Relaxed surfaces of Tm4PdTl (F-43m)

Miller indices refer to the conventional cell with roughly a = 13.6 Å. A slab's termination, or an adsorbate's site, needn't be the most stable one. Unless it was free, the lattice is the bulk crystal's, which may come from another functional.

A (111) slab (8 Pd, 8 Tl and 32 Tm atoms), relaxed in r2SCAN with the first 20 atoms held:
48
Lattice="9.5468 0 0 -4.7734 8.2678 0 0 0 29.2675" pbc="T T F"
Tm 0 3.442 11.871
Tm -1.793 6.547 11.871
Tm 1.793 6.547 11.871
Tl 1.667 0.962 13.625
Tl 7.88 0.962 13.625
Tl 4.773 6.343 13.625
Tm 4.773 0.682 13.823
Tm 2.978 3.793 13.823
Tm 6.569 3.793 13.823
Pd 0 5.512 13.795
Tm 0 3.224 15.445
Tm -1.981 6.656 15.445
Tm 1.981 6.656 15.445
Tl 0 0 16.346
Tm 2.98 1.721 16.739
Tm 6.566 1.721 16.739
Tm 4.773 4.826 16.739
Pd -2.008 4.353 17.073
Pd 2.008 4.353 17.073
Pd 0 7.83 17.073
Tm 1.92 1.109 7.721
Tm 7.627 1.109 7.721
Tm 4.773 6.051 7.721
Tl 4.773 2.756 8.319
Tm -1.834 4.453 9.042
Tm 1.834 4.453 9.042
Tm 0 7.63 9.042
Pd 0 2.31 9.27
Pd -2.773 7.113 9.27
Pd 2.773 7.113 9.27
Tm 0 0 10.866
Tm 2.997 1.731 10.854
Tm 6.549 1.731 10.854
Tm 4.773 4.807 10.854
Tm 0 5.512 18.631
Tm 0 2.065 18.814
Tm -2.985 7.235 18.814
Tm 2.985 7.235 18.814
Tm 4.773 0.685 19.612
Tm 2.98 3.791 19.612
Tm 6.567 3.791 19.612
Pd 4.773 2.756 21.508
Tl 0 3.614 21.451
Tl -1.644 6.461 21.451
Tl 1.644 6.461 21.451
Tm 2.045 1.18 21.587
Tm 7.502 1.18 21.587
Tm 4.773 5.907 21.587

A (111) slab (16 Pd, 16 Tl and 64 Tm atoms), relaxed in r2SCAN with the first 42 atoms held:
96
Lattice="9.5468 0 0 0 16.5356 0 0 0 30.8899" pbc="T T F"
Tl 1.667 0.962 13.625
Tl 7.88 0.962 13.625
Tl 4.773 6.343 13.625
Tl 3.107 9.23 13.625
Tl 6.44 9.23 13.625
Tl 0 14.611 13.625
Tm 4.773 0.682 13.823
Tm 2.978 3.793 13.823
Tm 6.569 3.793 13.823
Pd 0 5.512 13.795
Tm 0 8.95 13.823
Tm 1.796 12.061 13.823
Tm 7.751 12.061 13.823
Pd 4.773 13.78 13.795
Tm 0 3.224 15.445
Tm 1.981 6.656 15.445
Tm 7.566 6.656 15.445
Tm 4.773 11.492 15.445
Tm 2.792 14.923 15.445
Tm 6.755 14.923 15.445
Tl 0 0 16.346
Tl 4.773 8.268 16.346
Tm 2.98 1.721 16.739
Tm 6.566 1.721 16.739
Tm 4.773 4.826 16.739
Tm 1.793 9.989 16.739
Tm 7.754 9.989 16.739
Tm 0 13.094 16.739
Pd 2.008 4.353 17.073
Pd 7.539 4.353 17.073
Pd 0 7.83 17.073
Pd 2.766 12.621 17.073
Pd 6.781 12.621 17.073
Pd 4.773 16.098 17.073
Tm 0 2.074 18.685
Tm 0 5.512 18.68
Tm 2.978 7.231 18.685
Tm 6.569 7.231 18.685
Tm 4.773 10.341 18.685
Tm 4.773 13.78 18.68
Tm 1.796 15.499 18.685
Tm 7.751 15.499 18.685
Tm 1.947 1.101 7.759
Tm 7.599 1.101 7.759
Tm 0 14.245 7.757
Tl 4.773 2.583 8.389
Tl 0 11.108 8.426
Tm 1.803 4.51 8.993
Tm 7.744 4.51 8.993
Tm 0 7.646 8.976
Tm 2.956 12.705 9.054
Tm 6.591 12.705 9.054
Tm 4.773 15.855 9.098
Pd 0 2.345 9.268
Pd 1.996 15.35 9.28
Pd 7.551 15.35 9.28
Pd 2.795 7.183 9.455
Pd 6.752 7.183 9.455
Pd 4.773 10.492 9.462
Tm 4.773 4.882 10.696
Tm 1.804 9.937 10.717
Tm 7.743 9.937 10.717
Tm 3.01 1.794 10.845
Tm 6.536 1.794 10.845
Tm 0 12.989 10.853
Tm 0 16.53 10.868
Tm 4.773 8.261 11.078
Tm 0 3.459 11.873
Tm 1.78 6.542 11.869
Tm 7.767 6.542 11.869
Tm 4.773 11.703 11.887
Tm 2.975 14.811 11.904
Tm 6.572 14.811 11.904
Tm 4.773 0.723 19.595
Tm 3.011 3.767 19.617
Tm 6.535 3.767 19.617
Tm 1.786 12.069 19.614
Tm 7.761 12.069 19.614
Tm 0 8.936 19.654
Tl 4.773 11.902 21.425
Tm 1.83 0.975 21.453
Tm 7.717 0.975 21.453
Tm 4.773 6.246 21.458
Tl 1.664 6.514 21.479
Tl 7.883 6.514 21.479
Pd 0 11.03 21.491
Tl 3.086 14.685 21.467
Tl 6.461 14.685 21.467
Tl 0 3.554 21.576
Tm 2.792 9.489 21.569
Tm 6.754 9.489 21.569
Tm 0 14.174 21.6
Pd 4.773 2.703 21.736
Tm 4.773 0.301 23.028
Tm 2.765 3.96 23.044
Tm 6.781 3.96 23.044

A (100) slab (8 Pd, 8 Tl and 32 Tm atoms), relaxed in r2SCAN with the first 19 atoms held:
48
Lattice="9.5468 0 0 0 9.5468 0 0 0 27.9657" pbc="T T F"
Tm 4.773 0 11.865
Pd 2.008 0 12.445
Pd 7.539 0 12.445
Tm 0 1.981 12.426
Tm 0 7.566 12.426
Tl 1.667 4.773 13.222
Tl 7.88 4.773 13.222
Tm 4.773 4.773 13.565
Tm 2.98 1.793 14.401
Tm 6.566 1.793 14.401
Tm 2.98 7.754 14.401
Tm 6.566 7.754 14.401
Tm 0 0 15.236
Tl 0 3.107 15.579
Tl 0 6.44 15.579
Pd 4.773 2.766 16.356
Tm 2.792 4.773 16.375
Tm 6.755 4.773 16.375
Pd 4.773 6.781 16.356
Tm 1.862 3.06 7.806
Tm 7.685 3.06 7.806
Tm 1.862 6.487 7.806
Tm 7.685 6.487 7.806
Tm 4.773 4.773 8.566
Tl 4.773 1.608 8.716
Tl 4.773 7.939 8.716
Tm 1.953 0 9.636
Tm 7.593 0 9.636
Pd 0 2.082 9.592
Pd 0 7.464 9.592
Tm 0 4.773 10.251
Tm 3.004 2.967 11.021
Tm 6.543 2.967 11.021
Tm 3.004 6.58 11.021
Tm 6.543 6.58 11.021
Tm 4.773 0 16.912
Tm 1.803 1.802 17.846
Tm 7.744 1.802 17.846
Tm 1.803 7.745 17.846
Tm 7.744 7.745 17.846
Tm 0 4.773 18.598
Tm 4.773 2.861 19.134
Pd 2.68 4.773 19.056
Pd 6.867 4.773 19.056
Tm 4.773 6.686 19.134
Tl 3.22 0 19.946
Tl 6.327 0 19.946
Tm 0 0 20.11

A (331) slab (16 Pd, 16 Tl and 64 Tm atoms), relaxed in r2SCAN with the first 39 atoms held:
96
Lattice="9.5468 0 0 4.7734 20.8069 0 0 0 27.5426" pbc="T T F"
Tl 3.107 4.432 11.682
Tl 6.44 4.432 11.682
Tm 9.547 4.099 11.761
Tm 7.754 17.11 11.756
Tm 11.34 17.11 11.756
Tm 9.547 12.232 11.879
Tm 2.98 10.267 12.149
Tm 6.566 10.267 12.149
Tm 1.981 1.364 12.405
Tm 7.566 1.364 12.405
Tm 6.569 13.824 12.527
Tm 12.524 13.824 12.527
Tm 1.796 6.983 12.926
Tm 7.751 6.983 12.926
Tm 9.547 19.99 12.919
Pd 6.781 19.425 13.052
Pd 12.313 19.425 13.052
Pd 4.773 8.587 13.544
Tl 9.547 9.422 13.698
Tm 4.773 16.708 13.693
Tl 4.773 2.521 13.845
Tm 9.547 15.054 14.083
Tm 4.773 5.848 14.217
Pd 9.547 1.842 14.355
Tl 7.88 12.098 14.779
Tl 11.214 12.098 14.779
Tm 1.793 3.969 14.853
Tm 7.754 3.969 14.853
Tm 4.773 11.764 14.858
Tm 4.773 19.898 14.976
Tm 7.754 17.933 15.246
Tm 11.34 17.933 15.246
Tm 2.792 9.029 15.503
Tm 6.755 9.029 15.503
Tm 2.978 0.683 15.625
Tm 6.569 0.683 15.625
Tm 9.547 6.848 16.017
Tm 6.569 14.648 16.023
Tm 12.524 14.648 16.023
Tl 9.547 8.334 7.658
Tm 4.773 20.144 8.039
Tm 9.547 11.457 8.197
Pd 4.773 7.173 8.373
Tl 6.432 17.521 8.623
Tl 12.662 17.521 8.623
Tm 9.547 17.34 8.679
Tm 2.943 9.446 8.757
Tm 6.604 9.446 8.757
Tm 4.773 4.493 8.862
Tm 1.849 2.667 9.215
Tm 7.698 2.667 9.215
Tm 1.809 6.257 9.298
Tm 7.738 6.257 9.298
Tm 7.607 14.588 9.329
Tm 11.487 14.588 9.329
Tm 4.773 12.323 9.907
Tm 7.731 20.066 9.892
Tm 11.363 20.066 9.892
Pd 7.515 11.832 9.978
Pd 11.579 11.832 9.978
Pd 9.547 0.96 10.259
Tl 4.773 1.725 10.439
Tm 9.547 8.956 10.541
Tl 4.773 15.615 10.681
Tm 4.773 7.381 11.016
Pd 9.547 14.978 11.246
Tm 4.773 19.01 11.171
Pd 2.722 6.288 16.138
Pd 6.824 6.288 16.138
Pd 9.547 16.38 16.746
Tm 4.773 3.467 16.887
Tl 4.773 17.1 16.901
Tl 9.547 10.215 17.024
Tm 9.547 1.862 17.143
Tm 9.547 13.622 17.187
Pd 4.773 9.531 17.539
Tm 2.936 11.616 17.833
Tm 6.611 11.616 17.833
Tm 9.547 19.539 17.839
Tm 4.773 6.758 17.871
Tl 6.429 19.745 17.964
Tl 12.665 19.745 17.964
Tm 1.771 4.765 18.302
Tm 7.775 4.765 18.302
Tm 7.527 16.721 18.574
Tm 11.566 16.721 18.574
Tm 7.712 8.422 18.752
Tm 11.381 8.422 18.752
Pd 7.507 13.92 18.971
Pd 11.586 13.92 18.971
Tm 2.808 1.635 19.131
Tm 6.738 1.635 19.131
Tm 4.773 14.396 19.085
Pd 9.547 2.901 19.579
Tl 4.773 4.149 19.775
Tm 9.547 11.787 19.845

A (311) slab (12 Pd, 12 Tl and 48 Tm atoms), relaxed in r2SCAN with the first 25 atoms held:
72
Lattice="9.5468 0 0 -4.7734 15.8316 0 0 0 28.2512" pbc="T T F"
Pd 4.773 14.621 12.278
Tm 4.773 8.391 12.46
Tm 1.793 4.135 12.636
Tm 7.754 4.135 12.636
Tl 4.773 2.444 13.142
Tm -1.796 13.138 13.149
Tm 1.796 13.138 13.149
Tm 1.981 0.597 13.151
Tm 7.566 0.597 13.151
Pd 0 2.421 13.99
Tm 4.773 5.401 14.157
Tm -1.793 7.379 14.165
Tm 1.793 7.379 14.165
Tl -3.107 10.577 14.37
Tl 3.107 10.577 14.37
Tm 0 10.431 14.68
Tm 4.773 13.442 14.841
Tm 0 15.474 15.178
Tm 2.978 2.693 15.688
Tm 6.569 2.693 15.688
Tm 0 4.676 15.694
Pd -2.766 15.226 15.703
Pd 2.766 15.226 15.703
Tl 4.773 8.065 15.792
Pd 0 7.425 16.349
Tl 0 6.838 7.96
Pd 4.773 5.647 8.257
Tm -2.903 11.293 8.746
Tm 2.903 11.293 8.746
Tl 0 9.735 8.887
Tm 1.818 4.51 9.054
Tm 7.729 4.51 9.054
Tm 2.968 7.652 9.104
Tm 6.579 7.652 9.104
Pd 4.773 9.686 9.914
Tm 0 12.469 10.22
Tm -2.901 14.632 10.198
Tm 2.901 14.632 10.198
Tl 3.104 1.905 10.294
Tl 6.443 1.905 10.294
Tm 0 1.888 10.633
Tm 4.773 4.758 10.762
Tm 0 6.767 11.159
Tm -1.783 9.833 11.595
Tm 1.783 9.833 11.595
Pd 2.792 6.599 11.65
Pd 6.755 6.599 11.65
Tm 4.773 11.9 11.665
Tl 0 15.255 11.678
Tm 0 1.155 16.501
Tm -1.855 12.795 16.706
Tm 1.855 12.795 16.706
Tm 2.948 5.89 17.241
Tm 6.598 5.89 17.241
Tm -2.014 9.225 17.186
Tm 2.014 9.225 17.186
Tl 4.773 11.088 17.252
Pd 0 11.085 17.925
Tm 3.01 0.237 18.161
Tm 6.537 0.237 18.161
Tm 4.773 13.996 18.38
Tl 1.588 3.323 18.454
Tl 7.959 3.323 18.454
Tm 4.773 3.365 18.688
Tm 0 6.272 18.896
Tm 4.773 8.159 19.134
Pd -2.135 8.14 19.636
Pd 2.135 8.14 19.636
Tm 0 13.239 19.615
Tm -2.951 11.253 19.777
Tm 2.951 11.253 19.777
Tm 0 9.707 20.238

A (100) slab (16 Pd, 16 Tl and 64 Tm atoms), relaxed in r2SCAN:
96
Lattice="13.5013 0 0 0 13.5013 0 0 0 28.8013" pbc="T T F"
Tm 10.257 7.553 7.844
Tm 12.699 9.995 7.844
Tm 7.553 10.257 7.844
Tm 9.995 12.699 7.844
Tm 6.674 0.076 8.597
Tm 0.076 6.674 8.597
Tl 9.011 2.261 8.785
Tl 11.241 4.489 8.785
Tl 2.261 9.011 8.785
Tl 4.489 11.241 8.785
Pd 8.196 8.196 9.538
Pd 12.056 12.056 9.538
Tm 12.15 1.397 9.639
Tm 8.102 5.353 9.639
Tm 5.353 8.102 9.639
Tm 1.397 12.15 9.639
Pd 1.505 1.505 9.779
Pd 5.245 5.245 9.779
Tm 3.375 3.375 10.206
Tm 10.126 10.126 10.265
Tm 4.173 0.012 10.966
Tm 9.253 0.058 11
Tm 6.739 2.578 10.966
Tm 0.012 4.173 10.966
Tm 2.578 6.739 10.966
Tm 10.999 6.692 11
Tm 0.058 9.253 11
Tm 6.692 10.999 11
Tm 10.126 3.375 11.897
Tm 3.375 10.126 11.897
Pd 12.07 1.414 12.442
Pd 8.182 5.336 12.442
Tm 8.147 8.147 12.397
Pd 5.336 8.182 12.442
Pd 1.414 12.07 12.442
Tm 12.105 12.105 12.397
Tm 1.379 1.379 12.456
Tm 5.372 5.372 12.456
Tl 4.546 2.204 13.219
Tl 2.204 4.546 13.219
Tl 11.316 8.936 13.187
Tl 8.936 11.316 13.187
Tm 6.732 0.018 13.531
Tm 0.018 6.732 13.531
Tm 10.127 0.822 14.413
Tm 7.572 3.374 14.389
Tm 12.68 3.377 14.389
Tm 10.124 5.929 14.413
Tm 3.374 7.572 14.389
Tm 0.822 10.127 14.413
Tm 5.929 10.124 14.413
Tm 3.377 12.68 14.389
Tm 6.769 6.769 15.271
Tm 13.483 13.483 15.271
Tl 2.185 2.185 15.614
Tl 4.566 4.566 15.614
Tl 8.955 8.955 15.582
Tl 11.297 11.297 15.582
Tm 12.122 8.13 16.346
Tm 8.13 12.122 16.346
Tm 5.354 1.397 16.404
Pd 8.165 1.431 16.36
Pd 12.087 5.319 16.36
Tm 1.397 5.354 16.404
Pd 1.431 8.165 16.36
Pd 5.319 12.087 16.36
Tm 10.126 3.375 16.904
Tm 3.375 10.126 16.904
Tm 13.443 2.502 17.801
Tm 6.809 4.248 17.801
Tm 4.248 6.809 17.801
Tm 9.328 6.762 17.835
Tm 6.762 9.328 17.835
Tm 13.49 10.924 17.835
Tm 2.502 13.443 17.801
Tm 10.924 13.49 17.835
Tm 3.375 3.375 18.537
Tm 10.126 10.126 18.596
Pd 11.996 8.256 19.023
Pd 8.256 11.996 19.023
Tm 8.148 1.351 19.163
Tm 12.104 5.399 19.163
Tm 1.351 8.148 19.163
Tm 5.399 12.104 19.163
Pd 5.305 1.445 19.263
Pd 1.445 5.305 19.263
Tl 11.24 2.26 20.017
Tl 9.012 4.491 20.017
Tl 4.491 9.012 20.017
Tl 2.26 11.24 20.017
Tm 6.827 6.827 20.205
Tm 13.425 13.425 20.205
Tm 3.244 0.802 20.958
Tm 0.802 3.244 20.958
Tm 5.949 3.506 20.958
Tm 3.506 5.949 20.958
